Relaxed structures from a DFT study of AlMe2(OiPr) adsorbed on amorphous SiO2 with 4.1 Si-CH3 per nm²

They can include metastable forms and reference structures, such as a clean host or a free molecule. Learned potentials proposed many of the starting structures, and made any amorphous part.

A slab (AlC11H37O55Si29), relaxed in r2SCAN+rVV10 with the first 34 atoms held:
133
Lattice="12.0481 0 0 -0.1842 12.0409 0 0 0 35" pbc="T T F"
H 6.495 8.504 5
H 1.397 2.37 5.221
H 5.891 4.253 5.189
H 11.44 11.547 5.236
O 0.269 11.591 5.618
O 0.771 2.226 5.933
O 8.161 3.645 6.092
H 10.633 4.226 6.212
Si 6.606 3.958 6.436
Si 6.571 8.685 6.449
Si 0.771 0.764 6.654
O 7.192 10.182 6.744
H 2.94 4.14 6.884
Si 9.444 3.98 7.027
O 5.941 2.668 7.147
O 7.549 7.546 7.092
O 5.076 8.57 7.086
O 2.237 0.405 7.21
O 6.488 5.182 7.481
O 9.145 0.083 7.704
O 11.695 0.874 7.784
O 9.067 5.368 7.81
O 3.884 10.753 7.875
O 9.703 2.679 7.951
Si 7.654 6.183 7.968
Si 7.948 10.878 8
Si 3.326 0.06 8.346
Si 10.2 1.178 8.301
Si 4.285 9.267 8.312
O 8.806 9.659 8.647
O 2.967 8.441 8.835
O 6.863 11.426 9.101
O 5.329 9.28 9.562
O 2.308 11.819 9.685
Si 2.959 4.327 8.33
O 4.459 1.178 8.665
Si 5.335 2.539 8.664
O 2.858 5.89 8.67
O 1.74 3.515 9.014
O 4.348 3.776 8.956
O 7.349 6.477 9.536
Si 2.897 7.079 9.746
O 10.274 1.008 9.894
O 6.459 2.661 9.852
Si 9.259 9.505 10.191
O 11.617 3.214 10.337
O 10.747 10.064 10.394
Si 1.17 3.319 10.516
O 4.282 7.087 10.614
O 9.005 3.146 10.725
O 9.085 7.995 10.707
Si 7.132 11.47 10.708
O 1.707 6.911 10.822
Si 10.404 2.308 10.854
Si 7.568 2.445 11.017
Si 7.724 7.146 10.963
Si 5.03 8.491 10.962
Si 2.047 0.37 11.106
O 7.887 0.875 11.074
O 1.887 1.979 11.128
O 8.268 10.407 11.082
H 4.015 4.064 11.369
O 0.419 11.805 11.423
O 1.457 4.541 11.487
O 6.501 8.093 11.513
Si 11.472 10.594 11.73
O 5.937 11.218 11.769
O 3.987 9.352 11.882
O 8.02 6.073 12.12
Si 1.581 6.022 12.233
O 0.269 9.305 12.213
O 2.946 11.873 12.185
O 10.789 1.783 12.32
H 4.668 2.751 12.357
C 4.369 3.8 12.363
O 7.212 2.804 12.569
H 5.248 4.409 12.586
H 10.577 4.462 12.63
O 10.438 11.197 12.836
Si 3.429 10.499 12.908
O 0.157 6.109 13.046
H 2.443 3.371 13.209
H 9.188 3.542 13.167
O 2.148 7.553 13.155
O 2.828 5.393 13.311
Si 10.425 0.674 13.444
C 3.304 4.009 13.403
C 9.837 4.365 13.421
Si 6.061 11.269 13.428
Si 8.848 5.916 13.527
Si 1.154 8.818 13.458
H 5.686 7.314 13.649
O 9.914 7.161 13.726
H 8.356 10.398 13.715
O 8.877 0.97 13.828
O 2.185 9.995 13.839
O 6.311 0.77 13.911
Si 7.506 1.854 13.893
H 7.13 9.142 13.851
O 4.597 10.815 13.956
C 7.367 10.175 14.105
H 10.367 4.113 14.339
Si 11.417 6.866 14.273
Al 3.233 6.796 14.447
C 5.003 7.548 14.463
H 4.9 8.634 14.511
H 0.521 0.727 14.616
O 0.121 8.303 14.587
C 3.806 3.771 14.81
H 6.786 5.476 14.848
C 11.524 0.871 14.904
H 4.202 2.756 14.875
C 7.728 6 14.991
H 4.619 4.462 15.059
H 7.51 7.045 15.202
H 7.383 10.262 15.194
H 11.426 1.866 15.343
H 5.478 7.262 15.402
C 7.494 2.754 15.492
H 6.606 3.364 15.641
H 8.373 3.379 15.629
H 3.015 3.883 15.552
H 11.289 0.133 15.673
H -0.054 5.004 15.807
H 8.219 5.583 15.871
C 11.382 5.905 15.86
H 10.369 5.605 16.125
H 7.505 1.985 16.269
C 2.528 6.647 16.267
H 1.881 5.8 16.487
H 1.993 7.547 16.584
H 11.768 6.522 16.671
H 3.398 6.558 16.927

A slab (AlC11H37O55Si29), relaxed in r2SCAN+rVV10 with the first 34 atoms held:
133
Lattice="12.0481 0 0 -0.1842 12.0409 0 0 0 35" pbc="T T F"
H 6.495 8.504 5
H 1.397 2.37 5.221
H 5.891 4.253 5.189
H 11.44 11.547 5.236
O 0.269 11.591 5.618
O 0.771 2.226 5.933
O 8.161 3.645 6.092
H 10.633 4.226 6.212
Si 6.606 3.958 6.436
Si 6.571 8.685 6.449
Si 0.771 0.764 6.654
O 7.192 10.182 6.744
H 2.94 4.14 6.884
Si 9.444 3.98 7.027
O 5.941 2.668 7.147
O 7.549 7.546 7.092
O 5.076 8.57 7.086
O 2.237 0.405 7.21
O 6.488 5.182 7.481
O 9.145 0.083 7.704
O 11.695 0.874 7.784
O 9.067 5.368 7.81
O 3.884 10.753 7.875
O 9.703 2.679 7.951
Si 7.654 6.183 7.968
Si 7.948 10.878 8
Si 3.326 0.06 8.346
Si 10.2 1.178 8.301
Si 4.285 9.267 8.312
O 8.806 9.659 8.647
O 2.967 8.441 8.835
O 6.863 11.426 9.101
O 5.329 9.28 9.562
O 2.308 11.819 9.685
Si 2.96 4.332 8.329
O 4.459 1.176 8.663
Si 5.332 2.538 8.662
O 2.873 5.898 8.658
O 1.73 3.541 9.016
O 4.343 3.772 8.958
O 7.349 6.476 9.537
Si 2.904 7.077 9.745
O 6.46 2.655 9.845
O 10.286 1.025 9.896
Si 9.255 9.509 10.193
O 11.601 3.262 10.34
O 10.738 10.074 10.411
Si 1.156 3.329 10.514
O 4.287 7.091 10.614
O 8.999 3.158 10.72
O 9.086 7.998 10.702
Si 7.13 11.477 10.707
Si 10.402 2.331 10.85
O 1.718 6.885 10.825
Si 7.567 2.449 11.012
Si 7.731 7.143 10.962
Si 5.035 8.493 10.964
Si 2.035 0.36 11.103
O 7.895 0.879 11.076
O 1.834 1.96 11.093
O 8.256 10.404 11.084
H 3.677 3.533 11.44
O 1.495 4.51 11.521
O 6.502 8.082 11.52
O 0.428 11.77 11.452
Si 11.446 10.592 11.762
O 5.931 11.233 11.763
O 3.997 9.357 11.887
H 5.126 4.345 12.032
O 8.059 6.073 12.112
Si 1.638 6 12.243
O 2.954 11.887 12.174
O 10.792 1.806 12.314
C 4.328 3.65 12.295
O 0.2 9.285 12.272
H 4.767 2.68 12.524
O 7.204 2.823 12.556
H 10.639 4.431 12.782
O 10.409 11.231 12.846
Si 3.427 10.511 12.901
H 9.168 3.558 13.142
O 0.247 6.041 13.124
O 2.995 5.466 13.223
O 2.162 7.574 13.151
H 1.765 2.961 13.384
Si 6.054 11.289 13.423
Si 10.422 0.713 13.452
C 3.579 4.144 13.504
C 9.813 4.348 13.487
Si 8.873 5.931 13.53
Si 1.15 8.817 13.476
O 9.988 7.135 13.71
H 5.672 7.615 13.759
H 7.174 9.176 13.796
O 2.172 10.014 13.82
H 8.36 10.473 13.75
O 6.315 0.789 13.9
O 8.884 1.039 13.862
Si 7.491 1.891 13.893
O 4.588 10.844 13.951
C 2.557 3.194 14.091
C 7.367 10.204 14.099
H 4.314 4.371 14.29
Si 11.469 6.825 14.31
H 3.063 2.263 14.36
Al 3.265 6.829 14.431
H 10.23 4.06 14.452
H 0.53 0.71 14.6
C 4.971 7.705 14.586
O 0.173 8.261 14.637
H 6.764 5.594 14.798
H 4.793 8.768 14.758
C 11.543 0.898 14.896
H 2.117 3.617 14.995
C 7.716 6.099 14.957
H 7.515 7.157 15.122
H 7.346 10.247 15.191
H 11.489 1.905 15.315
C 7.379 2.827 15.467
H 6.453 3.399 15.539
H 5.459 7.338 15.489
H 8.215 3.502 15.632
H 11.289 0.185 15.682
H 11.846 4.911 15.848
H 8.161 5.705 15.872
C 11.364 5.886 15.908
H 10.326 5.729 16.202
C 2.579 6.357 16.202
H 7.375 2.088 16.272
H 1.877 5.529 16.275
H 11.852 6.451 16.7
H 2.116 7.215 16.701
H 3.45 6.091 16.812

A slab (AlC11H37O55Si29), relaxed in r2SCAN+rVV10 with the first 34 atoms held:
133
Lattice="12.0481 0 0 -0.1842 12.0409 0 0 0 35" pbc="T T F"
H 6.495 8.504 5
H 1.397 2.37 5.221
H 5.891 4.253 5.189
H 11.44 11.547 5.236
O 0.269 11.591 5.618
O 0.771 2.226 5.933
O 8.161 3.645 6.092
H 10.633 4.226 6.212
Si 6.606 3.958 6.436
Si 6.571 8.685 6.449
Si 0.771 0.764 6.654
O 7.192 10.182 6.744
H 2.94 4.14 6.884
Si 9.444 3.98 7.027
O 5.941 2.668 7.147
O 7.549 7.546 7.092
O 5.076 8.57 7.086
O 2.237 0.405 7.21
O 6.488 5.182 7.481
O 9.145 0.083 7.704
O 11.695 0.874 7.784
O 9.067 5.368 7.81
O 3.884 10.753 7.875
O 9.703 2.679 7.951
Si 7.654 6.183 7.968
Si 7.948 10.878 8
Si 3.326 0.06 8.346
Si 10.2 1.178 8.301
Si 4.285 9.267 8.312
O 8.806 9.659 8.647
O 2.967 8.441 8.835
O 6.863 11.426 9.101
O 5.329 9.28 9.562
O 2.308 11.819 9.685
Si 2.998 4.306 8.333
O 3.002 5.901 8.472
O 4.47 1.163 8.658
Si 5.355 2.517 8.665
O 4.362 3.74 8.987
O 1.772 3.641 9.166
O 7.34 6.452 9.53
Si 2.856 7.029 9.589
O 6.516 2.624 9.807
O 10.335 1.085 9.902
Si 9.223 9.49 10.204
O 1.423 6.813 10.323
O 10.698 10.062 10.441
O 11.707 3.27 10.584
O 4.15 7.028 10.58
Si 1.278 3.341 10.681
O 9.051 7.978 10.716
Si 7.101 11.457 10.712
O 9.017 3.14 10.823
Si 10.439 2.331 10.936
Si 4.988 8.394 10.916
Si 7.569 2.408 11.022
Si 7.715 7.088 10.966
Si 2.028 0.32 11.13
O 7.923 0.841 11.062
O 8.197 10.354 11.094
O 1.975 1.955 11.198
O 0.343 11.857 11.372
O 6.43 7.955 11.512
O 1.651 4.597 11.678
O 5.882 11.229 11.749
Si 1.17 6.16 11.791
Si 11.45 10.616 11.757
O 3.981 9.243 11.857
O 8.087 6 12.08
O 0.311 9.356 12.206
O 2.805 11.661 12.235
O 10.735 1.77 12.411
O 11.715 6.215 12.418
O 7.038 2.73 12.526
O 1.952 7.207 12.782
Si 3.388 10.308 12.929
O 10.404 11.201 12.87
H 10.406 4.301 13.174
H 8.926 3.432 13.278
Si 1.164 8.552 13.322
Si 5.989 11.202 13.412
Si 10.299 0.659 13.508
Si 8.579 5.828 13.635
C 9.481 4.223 13.747
H 7.086 9.083 13.723
H 8.307 10.345 13.713
O 8.736 0.979 13.837
H 2.211 2.895 13.793
O 6.192 0.685 13.934
Si 7.329 1.826 13.891
O 2.261 9.593 13.855
H 3.819 2.191 14.014
Si 11.347 6.634 13.989
O 9.755 6.92 14.04
O 4.56 10.667 13.952
C 7.306 10.1 14.054
H 2.39 1.237 14.407
C 2.811 2.244 14.431
O 0.08 8.023 14.397
H 6.295 5.443 14.47
H 6.768 7.132 14.615
C 7.122 6.106 14.732
H 9.732 3.938 14.767
H 0.299 0.65 14.854
H 4.03 7.063 14.878
C 11.286 0.817 15.049
H 11.837 4.351 14.976
H 1.129 5.482 14.984
C 0.046 5.392 15.148
H 7.283 10.115 15.147
C 7.108 2.78 15.444
H 11.174 1.808 15.494
H 6.113 3.233 15.451
H 7.839 3.556 15.641
H 10.963 0.077 15.785
C 2.863 2.782 15.848
O 3.478 4.062 15.813
H 7.363 5.958 15.786
C 3.828 7.14 15.95
H 3.153 7.987 16.101
H 1.831 2.883 16.225
H 11.887 5.648 16.189
H 7.143 2.061 16.266
H 4.621 1.663 16.399
H 4.772 7.408 16.436
Al 3.097 5.489 16.665
C 3.616 1.849 16.78
H 3.101 0.888 16.856
H 3.691 2.28 17.781
H 1.403 4.471 18.318
C 2.043 5.358 18.3
H 1.407 6.234 18.454
H 2.693 5.291 19.179
